Relaxed structures: I4/mcm Nb5Si3(100) on Fm-3m NaF(100)

2 cells of Nb5Si3(100) on 10 of NaF(100), with [001] along [01-2]; the film is strained by +1.3% and +0.6% in the plane and −0.4% along its normal. The learned potential PET-MAD placed the film on the substrate, for up to three pairs of terminations. DFT then relaxed up to 6 Å on each side of the interface, with the rest of the substrate held and the rest of the film rigid, and the same atoms of each slab alone.

The interface (80 F, 80 Na, 60 Nb and 36 Si atoms), relaxed in r2SCAN+rVV10:
256
Lattice="3.2144 9.6432 0 -9.6432 3.2144 0 0 0 46.08" pbc="T T F"
Na -1.607 1.605 6.747
F -9.641 3.213 6.711
F -6.427 3.213 6.711
F -3.212 3.213 6.711
F 0.002 3.213 6.711
Na -8.035 4.819 6.747
Na -4.821 4.819 6.747
Na -1.607 4.819 6.747
F -6.427 6.427 6.711
F -3.212 6.427 6.711
F 0.002 6.427 6.711
Na -8.035 8.033 6.747
Na -4.821 8.033 6.747
Na -1.607 8.033 6.747
Na 1.608 8.033 6.747
F -6.427 9.641 6.711
F -3.212 9.641 6.711
F 0.002 9.641 6.711
Na -4.821 11.248 6.747
Na -1.607 11.248 6.747
F -4.814 1.611 9.027
F -1.6 1.611 9.027
Na -9.637 3.217 9.022
Na -6.423 3.217 9.022
Na -3.209 3.217 9.022
Na 0.006 3.217 9.022
F -8.028 4.825 9.027
F -4.814 4.825 9.027
F -1.6 4.825 9.027
Na -6.423 6.432 9.022
Na -3.209 6.432 9.022
Na 0.006 6.432 9.022
F -8.028 8.04 9.027
F -4.814 8.04 9.027
F -1.6 8.04 9.027
F 1.615 8.04 9.027
Na -6.423 9.646 9.022
Na -3.209 9.646 9.022
Na 0.006 9.646 9.022
F -4.814 11.254 9.027
F 0 0 11.316
Na -4.822 1.607 11.316
Na -1.607 1.607 11.316
F -6.429 3.214 11.316
F -3.214 3.214 11.316
F 0 3.214 11.316
Na -8.036 4.822 11.316
Na -4.822 4.822 11.316
Na -1.607 4.822 11.316
Na 1.607 4.822 11.316
F -6.429 6.429 11.316
F -3.214 6.429 11.316
F 0 6.429 11.316
Na -4.822 8.036 11.316
Na -1.607 8.036 11.316
Na 1.607 8.036 11.316
F -6.429 9.643 11.316
F -3.214 9.643 11.316
F 0 9.643 11.316
Na -4.822 11.25 11.316
Na 0 0 13.589
F -4.822 1.607 13.589
F -1.607 1.607 13.589
Na -6.429 3.214 13.589
Na -3.214 3.214 13.589
Na 0 3.214 13.589
F -8.036 4.822 13.589
F -4.822 4.822 13.589
F -1.607 4.822 13.589
F 1.607 4.822 13.589
Na -6.429 6.429 13.589
Na -3.214 6.429 13.589
Na 0 6.429 13.589
F -4.822 8.036 13.589
F -1.607 8.036 13.589
F 1.607 8.036 13.589
Na -6.429 9.643 13.589
Na -3.214 9.643 13.589
Na 0 9.643 13.589
F -4.822 11.25 13.589
F 0 0 15.862
Na -4.822 1.607 15.862
Na -1.607 1.607 15.862
F -6.429 3.214 15.862
F -3.214 3.214 15.862
F 0 3.214 15.862
Na -8.036 4.822 15.862
Na -4.822 4.822 15.862
Na -1.607 4.822 15.862
Na 1.607 4.822 15.862
F -6.429 6.429 15.862
F -3.214 6.429 15.862
F 0 6.429 15.862
Na -4.822 8.036 15.862
Na -1.607 8.036 15.862
Na 1.607 8.036 15.862
F -6.429 9.643 15.862
F -3.214 9.643 15.862
F 0 9.643 15.862
Na -4.822 11.25 15.862
Na -0.005 3.212 18.128
F -8.024 4.814 18.127
F -1.62 4.824 18.131
Na -6.43 6.436 18.149
Na 0.004 6.434 18.129
F -8.024 8.036 18.131
F -1.62 8.045 18.128
F -4.83 1.624 18.161
F -1.611 1.615 18.154
Na -6.439 3.21 18.154
Na -3.207 3.212 18.178
F -4.831 4.817 18.172
Na -3.213 6.424 18.15
F -4.812 8.043 18.173
F 1.612 8.029 18.154
Na -6.435 9.647 18.179
Na -3.204 9.65 18.155
Na 3.199 9.637 18.155
Na 0.015 9.65 18.15
F -4.813 11.237 18.163
Na -4.782 1.64 20.437
F -0.003 3.205 20.362
Na -8.121 4.816 20.372
Na -4.859 4.824 20.446
Na -1.554 4.792 20.401
Na 1.553 4.855 20.4
F 0.001 6.441 20.363
Na -4.782 8.039 20.448
Na -1.522 8.048 20.376
F -0.025 9.707 20.399
Na -4.858 11.22 20.441
F -6.402 12.796 20.415
Na -1.584 1.579 20.521
F -6.449 3.188 20.516
F -6.405 6.441 20.454
F -3.238 6.421 20.458
Na 1.58 8.066 20.52
F -3.192 9.676 20.517
F -3.276 3.264 20.551
F -6.367 9.597 20.552
F -8.247 4.811 22.544
F -1.396 8.058 22.549
F -1.529 4.75 22.589
F 1.526 4.897 22.588
Na -2.848 6.359 22.637
Na -6.801 6.505 22.629
F -1.686 1.571 22.723
Na -6.805 3.267 22.731
F 1.684 8.063 22.721
Na -2.829 9.614 22.731
Na -3.067 3.232 22.957
Na -0.061 3.212 22.974
Na 0.056 6.432 22.959
Na -6.571 9.623 22.967
F -5.028 2.077 23.196
F -5.329 5.037 23.207
F -4.307 7.848 23.206
F -4.614 10.808 23.193
Na -0.144 0.112 23.254
Na 0.158 9.516 23.315
Nb -5.234 2.442 25.328
Nb -5.802 5.337 25.251
Nb -3.832 7.56 25.251
Nb -4.402 10.454 25.327
Si -8.2 6.229 25.821
Si -1.433 6.671 25.821
Si -2.856 1.798 25.875
Si -6.779 11.103 25.874
Nb -8.065 3.515 26.605
Nb -3.122 4.559 26.594
Nb -6.512 8.34 26.595
Nb -1.571 9.384 26.607
Nb -0.748 2.43 27.318
Nb 0.005 4.843 27.253
Nb 0.757 7.255 27.318
Si -5.592 4.016 27.439
Si -4.817 6.449 27.406
Si -4.043 8.883 27.439
Nb 1.611 9.664 27.383
Si -3.211 11.271 27.479
Nb -3.937 2.15 28.241
Nb -7.249 5.93 28.234
Nb -2.386 6.968 28.234
Nb -5.698 10.75 28.242
Si -9.257 3.914 29.011
Si -1.953 4.161 28.988
Si -7.682 8.739 28.989
Si -0.377 8.985 29.011
Nb -6.772 3.088 29.612
Nb -4.46 4.996 29.606
Nb -5.175 7.903 29.607
Nb -2.863 9.811 29.612
Nb -1.919 1.47 30.181
Nb 0.336 3.397 30.174
Nb -0.328 6.288 30.174
Nb 1.927 8.216 30.181
Si -4.438 2.307 30.754
Si -6.803 5.77 30.756
Si -2.831 7.128 30.754
Si -5.196 10.591 30.756
Nb -8.738 3.738 31.634
Nb -2.505 4.339 31.633
Nb -7.131 8.56 31.634
Nb -0.897 9.16 31.633
Si -0.799 2.433 32.394
Nb -5.621 4.039 32.396
Si 0.004 4.845 32.395
Nb -4.817 6.449 32.395
Si 0.808 7.254 32.394
Nb -4.014 8.86 32.396
Si 1.612 9.666 32.395
Nb -3.209 11.271 32.395
Nb -3.308 1.928 33.157
Nb -7.935 6.151 33.156
Nb -1.701 6.75 33.157
Nb -6.328 10.972 33.156
Si -7.606 3.359 34.035
Si -3.635 4.716 34.035
Si -5.999 8.18 34.035
Si -2.028 9.538 34.035
Nb -0.464 0.983 34.602
Nb -1.132 3.884 34.603
Nb 1.144 5.805 34.602
Nb 0.475 8.706 34.603
Nb -5.268 2.583 35.175
Nb -5.971 5.495 35.174
Nb -3.661 7.404 35.175
Nb -4.364 10.316 35.174
Si -2.782 1.754 35.784
Si -8.457 6.324 35.783
Si -1.175 6.576 35.784
Si -6.85 11.145 35.783
Nb -8.101 3.529 36.549
Nb -3.141 4.554 36.549
Nb -6.494 8.35 36.549
Nb -1.534 9.375 36.549
Si -5.62 4.041 37.32
Si -4.817 6.451 37.317
Si -4.013 8.862 37.32
Si -3.21 11.273 37.317
Nb -0.799 2.432 37.446
Nb 0.007 4.842 37.445
Nb 0.808 7.254 37.446
Nb 1.614 9.663 37.445
Nb -3.958 2.146 38.195
Nb -7.281 5.934 38.197
Nb -2.351 6.968 38.195
Nb -5.674 10.756 38.197
Si -9.11 3.864 38.963
Si -2.135 4.214 38.959
Si -7.503 8.685 38.963
Si -0.527 9.035 38.959
Nb -6.712 3.06 39.405
Nb -4.53 5.015 39.403
Nb -5.105 7.882 39.405
Nb -2.923 9.837 39.403

The strained slab of I4/mcm Nb5Si3(100) alone (60 Nb and 36 Si atoms), relaxed in r2SCAN+rVV10:
96
Lattice="3.2144 9.6432 0 -9.6432 3.2144 0 0 0 28" pbc="T T F"
Nb -5.288 2.592 6.98
Nb -5.95 5.49 6.98
Nb -3.681 7.413 6.98
Nb -4.343 10.311 6.98
Si -2.911 1.798 7.438
Si -8.327 6.283 7.439
Si -1.304 6.619 7.438
Si -6.72 11.105 7.439
Nb -8.102 3.53 8.18
Nb -3.136 4.552 8.18
Nb -6.495 8.352 8.18
Nb -1.528 9.374 8.18
Nb -0.798 2.434 8.943
Nb 0.007 4.844 8.945
Nb 0.809 7.255 8.943
Nb 1.614 9.665 8.945
Si -5.619 4.04 9.053
Si -4.816 6.451 9.052
Si -4.012 8.862 9.053
Si -3.208 11.273 9.052
Nb -3.957 2.147 9.835
Nb -7.281 5.934 9.836
Nb -2.35 6.968 9.835
Nb -5.674 10.755 9.836
Si -9.258 3.915 10.601
Si -1.98 4.167 10.601
Si -7.651 8.736 10.601
Si -0.373 8.989 10.601
Nb -6.77 3.084 11.213
Nb -4.469 4.997 11.213
Nb -5.163 7.906 11.213
Nb -2.861 9.819 11.213
Nb -1.922 1.468 11.781
Nb 0.327 3.398 11.782
Nb -0.314 6.29 11.781
Nb 1.934 8.219 11.782
Si -4.436 2.308 12.359
Si -6.802 5.771 12.361
Si -2.829 7.13 12.359
Si -5.195 10.593 12.361
Nb -8.737 3.74 13.239
Nb -2.503 4.34 13.238
Nb -7.13 8.561 13.239
Nb -0.896 9.162 13.238
Si -0.798 2.434 13.999
Nb -5.62 4.04 14.001
Si 0.006 4.846 14
Nb -4.815 6.45 14
Si 0.809 7.255 13.999
Nb -4.012 8.861 14.001
Si 1.613 9.667 14
Nb -3.208 11.272 14
Nb -3.307 1.929 14.762
Nb -7.934 6.152 14.761
Nb -1.7 6.751 14.762
Nb -6.327 10.973 14.761
Si -7.605 3.36 15.64
Si -3.634 4.717 15.64
Si -5.997 8.182 15.64
Si -2.026 9.539 15.64
Nb -0.462 0.985 16.207
Nb -1.131 3.885 16.208
Nb 1.145 5.806 16.207
Nb 0.476 8.707 16.208
Nb -5.267 2.584 16.78
Nb -5.969 5.496 16.779
Nb -3.659 7.405 16.78
Nb -4.362 10.318 16.779
Si -2.78 1.756 17.389
Si -8.456 6.325 17.388
Si -1.173 6.577 17.389
Si -6.849 11.147 17.388
Nb -8.099 3.53 18.154
Nb -3.14 4.555 18.154
Nb -6.492 8.352 18.154
Nb -1.533 9.376 18.154
Si -5.618 4.042 18.925
Si -4.816 6.453 18.922
Si -4.011 8.863 18.925
Si -3.208 11.274 18.922
Nb 0.009 4.843 19.05
Nb 1.616 9.665 19.05
Nb -0.798 2.433 19.052
Nb 0.81 7.255 19.052
Nb -3.956 2.147 19.8
Nb -7.279 5.936 19.802
Nb -2.349 6.969 19.8
Nb -5.672 10.757 19.802
Si -9.108 3.865 20.568
Si -2.133 4.215 20.565
Si -7.501 8.687 20.568
Si -0.526 9.037 20.565
Nb -6.71 3.061 21.01
Nb -4.529 5.017 21.008
Nb -5.103 7.883 21.01
Nb -2.921 9.838 21.008

The interface (80 F, 80 Na, 60 Nb and 36 Si atoms), relaxed in r2SCAN+rVV10:
256
Lattice="3.2144 9.6432 0 -9.6432 3.2144 0 0 0 46.08" pbc="T T F"
Na -1.607 1.605 6.901
F -9.641 3.213 6.865
F -6.427 3.213 6.865
F -3.212 3.213 6.865
F 0.002 3.213 6.865
Na -8.035 4.819 6.901
Na -4.821 4.819 6.901
Na -1.607 4.819 6.901
F -6.427 6.427 6.865
F -3.212 6.427 6.865
F 0.002 6.427 6.865
Na -8.035 8.033 6.901
Na -4.821 8.033 6.901
Na -1.607 8.033 6.901
Na 1.608 8.033 6.901
F -6.427 9.641 6.865
F -3.212 9.641 6.865
F 0.002 9.641 6.865
Na -4.821 11.248 6.901
Na -1.607 11.248 6.901
F -4.814 1.611 9.181
F -1.6 1.611 9.181
Na -9.637 3.217 9.175
Na -6.423 3.217 9.175
Na -3.209 3.217 9.175
Na 0.006 3.217 9.175
F -8.028 4.825 9.181
F -4.814 4.825 9.181
F -1.6 4.825 9.181
Na -6.423 6.432 9.175
Na -3.209 6.432 9.175
Na 0.006 6.432 9.175
F -8.028 8.04 9.181
F -4.814 8.04 9.181
F -1.6 8.04 9.181
F 1.615 8.04 9.181
Na -6.423 9.646 9.175
Na -3.209 9.646 9.175
Na 0.006 9.646 9.175
F -4.814 11.254 9.181
F 0 0 11.47
Na -4.822 1.607 11.47
Na -1.607 1.607 11.47
F -6.429 3.214 11.47
F -3.214 3.214 11.47
F 0 3.214 11.47
Na -8.036 4.822 11.47
Na -4.822 4.822 11.47
Na -1.607 4.822 11.47
Na 1.607 4.822 11.47
F -6.429 6.429 11.47
F -3.214 6.429 11.47
F 0 6.429 11.47
Na -4.822 8.036 11.47
Na -1.607 8.036 11.47
Na 1.607 8.036 11.47
F -6.429 9.643 11.47
F -3.214 9.643 11.47
F 0 9.643 11.47
Na -4.822 11.25 11.47
Na 0 0 13.743
F -4.822 1.607 13.743
F -1.607 1.607 13.743
Na -6.429 3.214 13.743
Na -3.214 3.214 13.743
Na 0 3.214 13.743
F -8.036 4.822 13.743
F -4.822 4.822 13.743
F -1.607 4.822 13.743
F 1.607 4.822 13.743
Na -6.429 6.429 13.743
Na -3.214 6.429 13.743
Na 0 6.429 13.743
F -4.822 8.036 13.743
F -1.607 8.036 13.743
F 1.607 8.036 13.743
Na -6.429 9.643 13.743
Na -3.214 9.643 13.743
Na 0 9.643 13.743
F -4.822 11.25 13.743
F 0 0 16.015
Na -4.822 1.607 16.015
Na -1.607 1.607 16.015
F -6.429 3.214 16.015
F -3.214 3.214 16.015
F 0 3.214 16.015
Na -8.036 4.822 16.015
Na -4.822 4.822 16.015
Na -1.607 4.822 16.015
Na 1.607 4.822 16.015
F -6.429 6.429 16.015
F -3.214 6.429 16.015
F 0 6.429 16.015
Na -4.822 8.036 16.015
Na -1.607 8.036 16.015
Na 1.607 8.036 16.015
F -6.429 9.643 16.015
F -3.214 9.643 16.015
F 0 9.643 16.015
Na -4.822 11.25 16.015
Na 0.003 0.005 18.309
F -4.805 1.621 18.284
Na -6.432 3.214 18.322
Na -3.212 3.214 18.341
Na -0.001 3.208 18.327
F -8.041 4.826 18.3
F -1.615 4.811 18.296
F 1.598 4.811 18.308
Na -6.431 6.42 18.311
Na -3.23 6.415 18.315
Na 0.005 6.427 18.26
F -4.824 8.023 18.278
F -1.612 8.027 18.257
F 1.612 8.037 18.267
Na -6.43 9.635 18.302
Na -3.216 9.65 18.253
Na 0.011 9.651 18.297
F -4.827 11.252 18.288
F -1.603 1.622 18.357
F -4.819 4.808 18.359
Na -4.787 1.612 20.538
Na -1.616 4.827 20.531
F -0.027 6.412 20.498
Na -4.833 8.022 20.536
Na -1.623 8.046 20.475
Na 1.632 8.063 20.512
F -3.225 9.642 20.462
F -6.425 3.183 20.623
Na -8.034 4.813 20.579
Na 1.572 4.837 20.606
F -6.474 6.452 20.601
F -6.446 9.643 20.591
F 0.033 9.655 20.564
Na -4.802 11.213 20.57
F -6.373 12.831 20.606
Na -1.566 1.57 20.741
F -0.044 3.241 20.723
Na -4.879 4.824 20.741
F -3.23 6.364 20.659
F -3.162 3.259 20.835
F -1.63 8.007 22.619
F -7.974 4.738 22.723
Na 0.032 6.721 22.671
F -4.926 8.099 22.684
F 1.702 8.091 22.672
Na -3.079 9.538 22.674
F -1.611 11.202 22.671
Na -6.615 6.629 22.903
Na -6.216 12.663 22.979
F 1.264 4.997 23.077
Na -6.49 9.632 23.052
Na -0.042 9.557 23.084
Na -3.357 3.036 23.219
Na -6.438 3.087 23.164
Na -3.356 6.695 23.25
F -1.374 1.395 23.345
F -5.156 5 23.343
Na 0.207 3.044 23.362
F -4.593 10.918 23.361
F -1.272 5.935 24.35
Nb -1.216 1.133 25.535
Nb -5.529 5.163 25.51
Nb 0.504 5.716 25.528
Nb -4.088 10.183 25.526
Si -8.201 4.745 26.047
Si -7.316 7.105 26.054
Si -6.61 9.562 26.064
Si -5.885 12.046 26.094
Nb -2.536 5.492 26.248
Nb -1.819 8.038 26.264
Nb -1.031 10.41 26.327
Nb -3.376 3.142 26.386
Nb -6.543 2.855 26.921
Nb -0.221 3.418 26.943
Nb -4.825 7.654 26.883
Nb 1.282 8.265 26.892
Si -0.579 6.261 27.835
Si -2.195 1.351 27.902
Si -4.566 4.939 27.89
Si -3.024 9.696 27.866
Nb -9.338 3.804 28.339
Nb -7.077 5.705 28.334
Nb -7.725 8.59 28.305
Nb -5.5 10.544 28.305
Nb -4.518 2.177 29.005
Nb -2.26 4.109 28.996
Nb -2.91 7.006 28.978
Nb -0.671 8.926 28.974
Si -7.032 3.013 29.506
Si 0.254 3.272 29.516
Si -5.413 7.839 29.488
Si 1.84 8.091 29.49
Nb -1.688 1.237 30.436
Nb -5.095 5.047 30.429
Nb -0.076 6.052 30.402
Nb -3.495 9.872 30.418
Si -3.391 3.142 31.169
Nb -8.213 4.748 31.171
Si -2.587 5.554 31.17
Nb -7.408 7.158 31.17
Si -1.784 7.963 31.169
Nb -6.606 9.569 31.171
Si -0.98 10.375 31.17
Nb -5.801 11.98 31.17
Nb -5.9 2.637 31.932
Nb -0.884 3.645 31.931
Nb -4.293 7.459 31.932
Nb 0.723 8.467 31.931
Si -0.555 0.853 32.81
Si -6.227 5.425 32.81
Si 1.052 5.675 32.81
Si -4.62 10.247 32.81
Nb -3.053 1.688 33.363
Nb -3.728 4.592 33.362
Nb -1.446 6.51 33.363
Nb -2.121 9.414 33.362
Nb -7.876 3.294 33.974
Nb -8.55 6.199 33.975
Nb -6.269 8.115 33.974
Nb -6.943 11.021 33.975
Si -5.372 2.462 34.503
Si -1.41 3.819 34.503
Si -3.765 7.283 34.503
Si 0.198 8.64 34.503
Nb -1.098 1.038 35.386
Nb -5.683 5.243 35.387
Nb 0.51 5.859 35.386
Nb -4.076 10.065 35.387
Nb -3.392 3.142 36.139
Nb -2.586 5.552 36.139
Nb -1.785 7.963 36.139
Nb -0.979 10.374 36.139
Si -8.211 4.748 36.188
Si -7.409 7.158 36.188
Si -6.604 9.569 36.188
Si -5.802 11.979 36.188
Nb -6.463 2.826 36.863
Nb -0.318 3.455 36.863
Nb -4.856 7.648 36.863
Nb 1.289 8.276 36.863
Si -2.261 1.427 37.833
Si -4.515 4.858 37.841
Si -0.654 6.249 37.833
Si -2.907 9.68 37.841
Nb -9.415 3.809 38.364
Nb -7.01 5.686 38.364
Nb -7.808 8.63 38.364
Nb -5.403 10.507 38.364
Nb -4.667 2.24 38.778
Nb -2.104 4.059 38.78
Nb -3.06 7.062 38.778
Nb -0.496 8.88 38.78
Si -7.133 3.052 39.389
Si 0.354 3.233 39.388
Si -5.526 7.873 39.389
Si 1.962 8.055 39.388

The strained slab of I4/mcm Nb5Si3(100) alone (60 Nb and 36 Si atoms), relaxed in r2SCAN+rVV10:
96
Lattice="3.2144 9.6432 0 -9.6432 3.2144 0 0 0 26.88" pbc="T T F"
Nb -1.155 1.06 6.543
Nb -5.621 5.227 6.543
Nb 0.452 5.881 6.543
Nb -4.013 10.048 6.543
Si -8.209 4.751 6.983
Si -7.405 7.162 6.983
Si -6.602 9.573 6.983
Si -5.798 11.984 6.983
Nb -3.387 3.145 7.224
Nb -2.584 5.556 7.221
Nb -1.78 7.966 7.224
Nb -0.977 10.377 7.221
Nb -6.515 2.848 7.845
Nb -0.259 3.44 7.845
Nb -4.908 7.669 7.845
Nb 1.348 8.262 7.845
Si -2.199 1.408 8.821
Si -4.576 4.88 8.82
Si -0.592 6.23 8.821
Si -2.969 9.702 8.82
Nb -9.34 3.788 9.25
Nb -7.732 8.61 9.25
Nb -7.078 5.713 9.25
Nb -5.471 10.535 9.25
Nb -4.513 2.18 9.931
Nb -2.263 4.109 9.932
Nb -2.906 7.002 9.931
Nb -0.655 8.93 9.932
Si -7.022 3.016 10.433
Si 0.246 3.272 10.432
Si -5.415 7.838 10.433
Si 1.854 8.093 10.432
Nb -1.674 1.233 11.36
Nb -5.102 5.054 11.359
Nb -0.067 6.055 11.36
Nb -3.495 9.876 11.359
Si -3.388 3.144 12.101
Nb -8.21 4.75 12.102
Si -2.584 5.556 12.101
Nb -7.405 7.161 12.101
Si -1.781 7.966 12.101
Nb -6.603 9.572 12.102
Si -0.977 10.378 12.101
Nb -5.798 11.982 12.101
Nb -5.897 2.64 12.863
Nb -0.881 3.648 12.863
Nb -4.29 7.462 12.863
Nb 0.726 8.47 12.863
Si -0.552 0.856 13.741
Si -6.224 5.428 13.741
Si 1.055 5.678 13.741
Si -4.617 10.249 13.741
Nb -3.051 1.691 14.294
Nb -3.725 4.595 14.294
Nb -1.443 6.513 14.294
Nb -2.118 9.416 14.294
Nb -7.873 3.296 14.906
Nb -8.548 6.202 14.907
Nb -6.266 8.118 14.906
Nb -6.941 11.024 14.907
Si -5.37 2.464 15.435
Si -1.407 3.821 15.434
Si -3.762 7.286 15.435
Si 0.2 8.643 15.434
Nb -1.095 1.04 16.317
Nb -5.68 5.246 16.319
Nb 0.512 5.862 16.317
Nb -4.073 10.067 16.319
Nb -3.389 3.144 17.07
Si -8.208 4.75 17.119
Nb -2.584 5.555 17.071
Si -7.406 7.16 17.119
Nb -1.782 7.966 17.07
Si -6.601 9.572 17.119
Nb -0.976 10.377 17.071
Si -5.799 11.982 17.119
Nb -6.46 2.829 17.794
Nb -0.315 3.457 17.794
Nb -4.853 7.65 17.794
Nb 1.292 8.279 17.794
Si -2.258 1.43 18.765
Si -4.512 4.861 18.772
Si -0.651 6.251 18.765
Si -2.905 9.683 18.772
Nb -9.412 3.811 19.296
Nb -7.007 5.688 19.296
Nb -7.805 8.633 19.296
Nb -5.4 10.51 19.296
Nb -4.664 2.243 19.709
Nb -2.101 4.061 19.712
Nb -3.057 7.065 19.709
Nb -0.494 8.883 19.712
Si -7.13 3.054 20.32
Si 0.357 3.236 20.32
Si -5.523 7.876 20.32
Si 1.964 8.057 20.32
